Relaxed structures: PtGa2 on BeTe(001)

The contact is strained to fit the semiconductor's face, in one or more orientations, and the learned potential PET-MAD chose the terminations. DFT then relaxed each cell, with the semiconductor's middle held.

A periodic cell with two interfaces (Be32Ga32Pt20Te36), relaxed in r2SCAN:
120
Lattice="8.0047 0 0 0 8.0047 0 1.9833 1.9969 38.9787" pbc="T T T"
Te 0 2.001 0
Te 4.002 2.001 0
Te 0 6.003 0
Te 4.002 6.003 0
Be 2.001 2.001 1.415
Be 6.003 2.001 1.415
Be 2.001 6.003 1.415
Be 6.003 6.003 1.415
Te 2.001 4.002 2.83
Te 6.004 4.002 2.83
Te 2.001 8.005 2.83
Te 6.004 8.005 2.83
Be 4.002 4.002 4.245
Be 8.005 4.002 4.245
Be 4.002 8.005 4.245
Be 8.005 8.005 4.245
Te 4.002 2.001 5.668
Te 8.004 2.001 5.668
Te 4.001 6.003 5.668
Te 8.004 6.003 5.668
Be 2 2 7.088
Be 6.002 2 7.088
Be 2 6.002 7.088
Be 6.002 6.002 7.088
Te 1.999 4.001 8.513
Te 6 4.001 8.513
Te 1.998 8.003 8.513
Te 6.001 8.003 8.513
Be 3.999 4 9.934
Be 8.002 4 9.933
Be 3.999 8.003 9.934
Be 8.002 8.003 9.934
Te 3.998 1.999 11.331
Te 8 1.999 11.331
Te 3.998 6.002 11.331
Te 8 6.001 11.331
Pt 1.997 1.996 13.144
Pt 5.999 1.996 13.144
Pt 1.997 5.998 13.144
Pt 5.999 5.998 13.144
Ga 3.998 1.995 14.64
Ga 8 1.995 14.64
Ga 3.998 5.998 14.64
Ga 8 5.998 14.64
Ga 1.996 3.997 14.685
Ga 5.999 3.997 14.685
Ga 1.996 7.999 14.685
Ga 5.999 7.999 14.685
Pt 3.998 3.997 16.283
Pt 8 3.997 16.283
Pt 3.998 7.999 16.283
Pt 8 7.999 16.283
Ga 3.998 1.996 17.901
Ga 8 1.996 17.901
Ga 1.996 3.997 17.871
Ga 5.999 3.997 17.871
Ga 3.998 5.998 17.901
Ga 8 5.998 17.901
Ga 1.996 8 17.871
Ga 5.999 8 17.871
Pt 1.997 1.996 19.499
Pt 5.999 1.996 19.499
Pt 1.997 5.999 19.499
Pt 5.999 5.999 19.499
Ga 3.997 1.997 21.126
Ga 8 1.997 21.126
Ga 1.997 3.998 21.096
Ga 5.999 3.998 21.096
Ga 3.997 5.999 21.126
Ga 8 5.999 21.126
Ga 1.997 8 21.096
Ga 5.999 8 21.096
Pt 3.999 3.998 22.711
Pt 8.001 3.998 22.711
Pt 3.999 8.001 22.711
Pt 8.001 8.001 22.711
Ga 3.996 1.997 24.306
Ga 7.999 1.997 24.306
Ga 3.996 6 24.306
Ga 7.999 6 24.306
Ga 1.997 3.999 24.352
Ga 6 3.999 24.352
Ga 1.998 8.002 24.352
Ga 6 8.001 24.352
Pt 1.994 1.998 25.846
Pt 5.997 1.998 25.846
Pt 1.994 6 25.846
Pt 5.997 6 25.846
Te 1.987 3.999 27.656
Te 5.988 3.999 27.656
Te 1.986 8.001 27.656
Te 5.988 8.001 27.656
Be 3.987 4 29.052
Be 7.989 4 29.05
Be 3.987 8.002 29.051
Be 7.989 8.002 29.051
Te 3.986 1.998 30.471
Te 7.987 1.999 30.47
Te 3.986 6.001 30.471
Te 7.987 6.001 30.469
Be 1.984 1.999 31.893
Be 5.987 1.999 31.894
Be 1.984 6.002 31.893
Be 5.987 6.002 31.894
Te 1.984 4 33.312
Te 5.986 4 33.312
Te 1.984 8.003 33.312
Te 5.986 8.002 33.312
Be 3.985 3.998 34.734
Be 7.987 3.998 34.734
Be 3.985 8 34.734
Be 7.987 8 34.734
Te 3.985 1.997 36.149
Te 7.987 1.997 36.149
Te 3.985 5.999 36.149
Te 7.987 5.999 36.149
Be 1.983 1.997 37.564
Be 5.986 1.997 37.564
Be 1.983 5.999 37.564
Be 5.986 5.999 37.564

A periodic cell with two interfaces (Be48Ga56Pt28Te54), relaxed in r2SCAN:
186
Lattice="8.0047 0 0 0 12.0071 0 -3.1083 3.0419 40.262" pbc="T T T"
Te 0 2.001 0
Te 4.002 2.001 0
Te 0 6.003 0
Te 4.002 6.003 0
Te 0 10.006 0
Te 4.002 10.006 0
Be 2.001 2.001 1.415
Be 6.004 2.001 1.415
Be 2.001 6.003 1.415
Be 6.004 6.003 1.415
Be 2.001 10.006 1.415
Be 6.004 10.006 1.415
Te 2.001 4.002 2.83
Te 6.003 4.002 2.83
Te 2.001 8.005 2.83
Te 6.003 8.005 2.83
Te 2.001 12.007 2.83
Te 6.003 12.007 2.83
Be 0 4.002 4.245
Be 4.002 4.002 4.245
Be 0 8.005 4.245
Be 4.002 8.005 4.245
Be 0 12.007 4.245
Be 4.002 12.007 4.245
Te 0 2.012 5.662
Te 4.003 2.012 5.662
Te 0.001 5.991 5.66
Te 4.003 5.991 5.66
Te 0.001 10.005 5.672
Te 4.003 10.005 5.672
Be 2.002 2.011 7.072
Be 6.004 2.011 7.072
Be 2.002 5.987 7.069
Be 6.005 5.987 7.068
Be 2.002 10.004 7.092
Be 6.005 10.004 7.092
Te 2.002 4 8.539
Te 6.005 4.001 8.538
Te 2.003 7.964 8.48
Te 6.005 7.964 8.479
Te 2.003 12.041 8.486
Te 6.006 12.041 8.485
Be 0.002 7.984 9.893
Be 4.005 7.984 9.893
Be 0.003 12.016 9.903
Be 4.005 12.015 9.903
Be 0.002 3.999 9.968
Be 4.004 3.999 9.968
Te 0.003 9.994 11.161
Te 4.005 9.994 11.161
Te 0.007 1.989 11.387
Te 4.009 1.989 11.387
Te 0.004 6.01 11.389
Te 4.006 6.01 11.389
Ga 2.009 2.083 13.199
Ga 6.011 2.083 13.199
Ga 2.005 5.913 13.201
Ga 6.008 5.913 13.201
Ga 2.003 8.52 13.827
Ga 6.006 8.52 13.827
Pt 0.002 10.011 13.791
Pt 4.004 10.011 13.791
Ga 2.002 11.523 13.827
Ga 6.005 11.523 13.827
Pt 2.003 4.001 14.706
Pt 6.005 4.001 14.706
Pt 1.997 6.825 15.736
Pt 6 6.825 15.736
Pt 1.998 1.201 15.779
Pt 6 1.201 15.779
Ga 0 2.713 15.785
Ga 4.002 2.713 15.785
Ga -0.002 5.309 15.805
Ga 4 5.309 15.805
Ga -0.005 8.539 15.878
Ga 3.998 8.539 15.878
Ga -0.004 11.489 15.864
Ga 3.998 11.489 15.864
Ga 1.992 8.394 17.873
Ga 5.994 8.394 17.873
Ga 1.996 11.632 17.872
Ga 5.999 11.632 17.872
Ga 1.977 2.433 18.032
Ga 5.98 2.433 18.032
Ga 1.982 5.609 18.021
Ga 5.984 5.609 18.021
Pt -0.009 10.02 17.967
Pt 3.993 10.02 17.967
Pt -0.028 4.013 18.089
Pt 3.974 4.013 18.089
Pt 2.001 7.066 20.126
Pt 6.003 7.066 20.126
Ga -0.005 8.636 20.118
Ga 3.997 8.636 20.117
Ga -0.013 11.418 20.094
Ga 3.989 11.418 20.094
Pt 1.991 12.972 20.122
Pt 5.993 12.972 20.122
Ga -0.009 2.549 20.175
Ga 3.993 2.549 20.175
Ga -0.005 5.489 20.171
Ga 3.998 5.489 20.17
Pt -0.008 4.009 22.234
Pt 3.994 4.009 22.234
Ga 1.992 2.409 22.306
Ga 5.994 2.409 22.306
Ga 1.987 5.63 22.282
Ga 5.99 5.63 22.282
Ga 1.992 8.454 22.282
Ga 5.994 8.454 22.282
Pt -0.004 10.066 22.269
Pt 3.999 10.066 22.269
Ga 1.996 11.646 22.345
Ga 5.999 11.646 22.345
Ga -0.052 5.419 24.35
Ga 3.951 5.42 24.35
Ga -0.05 8.639 24.357
Ga 3.953 8.639 24.357
Ga -0.031 2.655 24.46
Ga 3.971 2.655 24.46
Pt 1.934 7.034 24.452
Pt 5.936 7.034 24.452
Ga -0.028 11.471 24.461
Ga 3.975 11.471 24.461
Pt 1.98 13.068 24.502
Pt 5.982 13.068 24.502
Pt -0.057 4.128 26.525
Pt 3.945 4.128 26.525
Ga -2.037 5.632 26.529
Ga 1.965 5.632 26.529
Ga 1.952 8.459 26.532
Ga 5.954 8.459 26.532
Pt -0.069 9.974 26.493
Pt 3.934 9.973 26.493
Ga 1.937 2.57 26.569
Ga 5.939 2.57 26.569
Ga 1.931 11.53 26.566
Ga 5.934 11.53 26.566
Te 1.28 13.042 28.814
Te 5.282 13.042 28.814
Te 0.682 5.095 29.002
Te 4.684 5.095 29.002
Te 0.712 9.011 28.992
Te 4.714 9.012 28.992
Be -0.839 13.043 30.275
Be 3.164 13.043 30.275
Be -1.291 5.047 30.376
Be 2.711 5.047 30.376
Be -1.265 9.045 30.371
Be 2.737 9.044 30.371
Te -1.044 3.02 31.744
Te 2.959 3.021 31.744
Te -1.034 11.064 31.748
Te 2.968 11.064 31.748
Te -1.249 7.047 31.793
Te 2.753 7.047 31.793
Be 0.938 3.031 33.173
Be 4.94 3.031 33.173
Be 0.787 7.047 33.205
Be 4.79 7.047 33.205
Be 0.945 11.057 33.176
Be 4.947 11.057 33.176
Te 0.888 5.036 34.599
Te 4.89 5.036 34.599
Te 0.889 9.053 34.602
Te 4.891 9.053 34.602
Te 0.904 13.049 34.601
Te 4.907 13.049 34.601
Be -1.107 5.043 36.017
Be 2.895 5.043 36.017
Be -1.107 9.045 36.017
Be 2.895 9.045 36.017
Be -1.107 13.048 36.017
Be 2.895 13.048 36.017
Te -1.107 3.042 37.432
Te 2.895 3.042 37.432
Te -1.107 7.044 37.432
Te 2.895 7.044 37.432
Te -1.107 11.047 37.432
Te 2.895 11.047 37.432
Be 0.894 3.042 38.847
Be 4.896 3.042 38.847
Be 0.894 7.044 38.847
Be 4.896 7.044 38.847
Be 0.894 11.047 38.847
Be 4.896 11.047 38.847
